Relaxed structures from a DFT study of one Ru atom on free-standing graphene with a six-atom hole (one ring) whose 6 rim atoms are replaced by O

They can include metastable forms and reference structures, such as a clean host or a free molecule. Learned potentials proposed many of the starting structures, and made any amorphous part.

A slab (C60O6Ru), relaxed in r2SCAN+rVV10:
67
Lattice="14.7285 0 0 -7.3642 12.7552 0 0 0 14" pbc="T T F"
O 5.156 10.516 5.983
C 5.024 9.852 7.16
Ru 5.498 11.822 7.353
C 3.714 9.221 7.515
C 6.207 9.126 7.566
O 7.385 9.86 7.57
C 2.501 9.959 7.626
C 1.241 7.817 7.743
C 3.69 7.817 7.677
C 1.258 9.245 7.714
C 8.603 9.224 7.731
O -4.926 11.338 7.743
C 2.486 11.399 7.739
C 3.621 0.709 7.845
C 1.221 4.947 7.843
C 3.658 4.953 7.846
C -0.002 5.678 7.84
C 2.442 5.669 7.817
C 0.005 7.094 7.799
C 2.453 7.101 7.756
C 4.91 7.081 7.762
C -1.225 7.811 7.815
C 6.161 7.771 7.784
C 8.608 7.805 7.841
C -3.696 9.231 7.818
C -1.228 9.237 7.797
C -4.922 9.948 7.77
C -2.459 9.94 7.806
C 0.013 9.948 7.773
C -2.484 11.364 7.811
C -0.003 11.357 7.811
C -3.733 12.058 7.803
C -1.25 12.063 7.841
C 1.235 12.073 7.835
C 3.683 12.184 7.798
C 6.099 0.72 7.89
C 8.568 0.736 7.933
O 2.423 1.418 7.852
C 4.863 1.411 7.886
C 7.333 1.437 7.941
O -0.017 2.84 7.891
C 2.413 2.81 7.862
C 4.876 2.833 7.906
C -1.223 3.533 7.917
C 1.198 3.521 7.867
C 3.638 3.538 7.872
C 6.104 3.546 7.945
C -1.231 4.958 7.888
C 6.12 4.965 7.925
C -2.449 5.678 7.902
C 4.898 5.671 7.851
C 7.363 5.675 7.941
C -2.445 7.105 7.861
C 7.387 7.073 7.883
C 9.827 7.1 7.892
C -3.681 7.815 7.858
C 10.974 0.793 7.952
C 9.775 1.478 7.992
O 12.229 1.453 8.017
C 7.341 2.845 7.976
C 12.283 2.843 7.967
C 9.797 2.884 8.014
C 8.577 3.567 8
C 11.054 3.563 7.986
C 8.591 4.979 7.975
C 11.053 4.974 7.952
C 9.816 5.679 7.95

A slab (C60O6Ru, net moment 2 μB), relaxed in r2SCAN+rVV10:
67
Lattice="14.7285 0 0 -7.3642 12.7552 0 0 0 14" pbc="T T F"
C 3.649 0.709 6.204
C 6.13 0.712 6.211
C 8.611 0.712 6.211
C 11.09 0.709 6.205
O 2.452 1.417 6.197
C 4.893 1.407 6.209
C 7.371 1.425 6.212
C 9.848 1.409 6.209
O 12.291 1.416 6.194
O 0.006 2.83 6.189
C 2.437 2.807 6.204
C 4.905 2.833 6.21
C 7.371 2.833 6.212
C 9.837 2.834 6.21
C 12.306 2.811 6.204
C -1.204 3.513 6.203
C 1.219 3.511 6.202
C 3.664 3.535 6.209
C 6.131 3.541 6.212
C 8.611 3.541 6.212
C 11.078 3.536 6.21
C -1.222 4.939 6.208
C 1.236 4.938 6.208
C 3.68 4.954 6.211
C 6.138 4.969 6.212
C 8.605 4.969 6.213
C 11.062 4.955 6.212
C -2.442 5.662 6.212
C 0.007 5.661 6.208
C 2.457 5.661 6.21
C 4.919 5.672 6.212
C 7.371 5.688 6.212
C 9.824 5.673 6.213
C -2.445 7.093 6.212
C 0.007 7.077 6.211
C 2.459 7.092 6.212
C 4.922 7.103 6.211
C 7.372 7.104 6.21
C 9.821 7.104 6.212
C -3.683 7.811 6.212
C -1.226 7.797 6.212
C 1.241 7.796 6.212
C 3.697 7.81 6.211
C 6.143 7.826 6.209
C 8.601 7.828 6.21
C -3.699 9.229 6.208
C -1.233 9.225 6.211
C 1.247 9.224 6.212
C 3.713 9.229 6.21
C 6.158 9.251 6.205
C 8.586 9.253 6.204
C -2.459 9.933 6.208
C 0.007 9.933 6.212
C 2.473 9.932 6.212
O 7.371 9.938 6.194
C -4.925 9.958 6.203
C 4.941 9.951 6.207
O -4.911 11.348 6.189
C 0.006 11.341 6.211
O 4.927 11.35 6.205
C -2.471 11.359 6.207
C 2.483 11.358 6.21
C -3.715 12.057 6.202
C -1.234 12.054 6.21
C 1.247 12.054 6.211
C 3.723 12.06 6.207
Ru 6.82 12.436 7.811

A slab (C60O6Ru), relaxed in r2SCAN+rVV10:
67
Lattice="14.7285 0 0 -7.3642 12.7552 0 0 0 14" pbc="T T F"
C 10.879 0.656 6.273
C 3.515 12.099 6.27
C 8.543 0.717 6.414
C 9.763 1.456 6.444
C 2.399 11.3 6.441
C 1.178 12.039 6.412
C 6.077 0.706 6.535
C 7.316 1.417 6.506
C -0.013 9.931 6.549
C -0.049 11.339 6.501
C -1.288 12.05 6.532
C 3.6 0.707 6.628
C 4.846 1.4 6.581
C 2.418 2.819 6.642
C 4.879 2.824 6.575
C 7.351 2.824 6.558
C 3.647 3.532 6.589
C 6.112 3.526 6.564
C 8.598 3.537 6.623
C 3.672 4.948 6.572
C 6.129 4.945 6.566
C -1.207 5.01 6.572
C 1.239 4.969 6.59
C 8.602 4.952 6.61
C 11.067 4.955 6.634
C 4.91 5.649 6.565
C 7.371 5.65 6.573
C -2.447 5.689 6.58
C 0.02 5.705 6.553
C 2.46 5.674 6.569
C 9.825 5.657 6.586
C -2.454 7.107 6.553
C 0.007 7.106 6.56
C 2.461 7.099 6.585
C 4.917 7.067 6.591
C 7.384 7.051 6.565
C 9.824 7.082 6.568
C 6.157 7.747 6.585
C -3.693 7.808 6.565
C -1.235 7.811 6.552
C 1.238 7.804 6.603
C 3.703 7.8 6.639
C 8.603 7.787 6.597
C -3.718 9.224 6.583
C -1.252 9.23 6.552
C 1.234 9.219 6.616
C -4.947 9.937 6.641
C -2.486 9.932 6.567
C -2.518 11.356 6.577
C -3.764 12.05 6.627
O 2.412 1.426 6.681
C 9.831 2.847 6.668
C 1.217 3.549 6.669
C 8.581 9.208 6.675
C 2.466 9.909 6.666
O -4.953 11.33 6.68
O 0.008 2.911 6.802
C 11.091 3.546 6.792
C -1.174 3.63 6.752
C 6.19 9.126 6.763
C 3.726 9.209 6.795
O 7.372 9.845 6.814
C 12.383 2.945 7.06
C 5.017 9.811 7.068
Ru 12.446 0 7.218
O 12.589 1.82 7.721
O 5.219 10.936 7.73

A slab (C60O6Ru), relaxed in r2SCAN+rVV10:
67
Lattice="14.7285 0 0 -7.3642 12.7552 0 0 0 14" pbc="T T F"
O 12.636 1.591 6.05
C 12.395 2.855 6.387
C 11.101 3.512 6.522
C -1.17 3.612 6.539
C 8.601 4.952 6.527
O 2.405 1.433 6.643
C 2.421 2.828 6.644
C 4.874 2.83 6.641
C 7.341 2.83 6.642
O 0.021 2.904 6.551
C 6.106 3.534 6.605
C 8.59 3.538 6.576
C 1.223 3.557 6.627
C 11.076 4.937 6.56
C -1.201 5.001 6.638
C 6.126 4.955 6.587
C 9.831 5.647 6.563
C -2.443 5.678 6.616
C 7.37 5.655 6.555
C 7.385 7.055 6.616
C 9.831 7.073 6.619
C 3.591 0.709 6.699
C 4.836 1.404 6.694
C 9.821 2.849 6.653
C 3.647 3.542 6.65
C 1.245 4.979 6.693
C 3.673 4.96 6.683
C 0.022 5.706 6.715
C 2.465 5.689 6.738
C 4.909 5.664 6.667
C -2.45 7.099 6.683
C -3.687 7.801 6.673
C 6.162 7.754 6.734
C 8.609 7.781 6.657
C -3.712 9.218 6.726
C -4.941 9.93 6.743
C 6.062 0.709 6.772
C 7.299 1.424 6.773
C 0.01 7.106 6.799
C 4.919 7.082 6.772
C -1.234 7.807 6.779
C -1.253 9.227 6.844
C 8.59 9.199 6.76
C -2.486 9.929 6.796
O -4.959 11.324 6.766
C -2.528 11.356 6.805
C -3.773 12.05 6.752
C 2.47 7.114 6.855
C 1.24 7.808 6.902
C 3.714 7.822 6.931
C 6.203 9.127 6.948
O 7.388 9.842 6.897
C -1.303 12.054 6.851
C 8.513 0.73 6.959
C 9.725 1.487 6.985
C 1.233 9.219 7.022
C -0.018 9.931 6.957
C -0.069 11.343 6.969
C 1.142 12.054 7.085
Ru 12.558 0 7.164
C 3.748 9.229 7.188
C 2.462 9.907 7.185
C 2.352 11.311 7.237
C 3.419 12.16 7.326
C 10.798 0.72 7.383
C 5.073 9.838 7.36
O 5.407 10.979 7.95
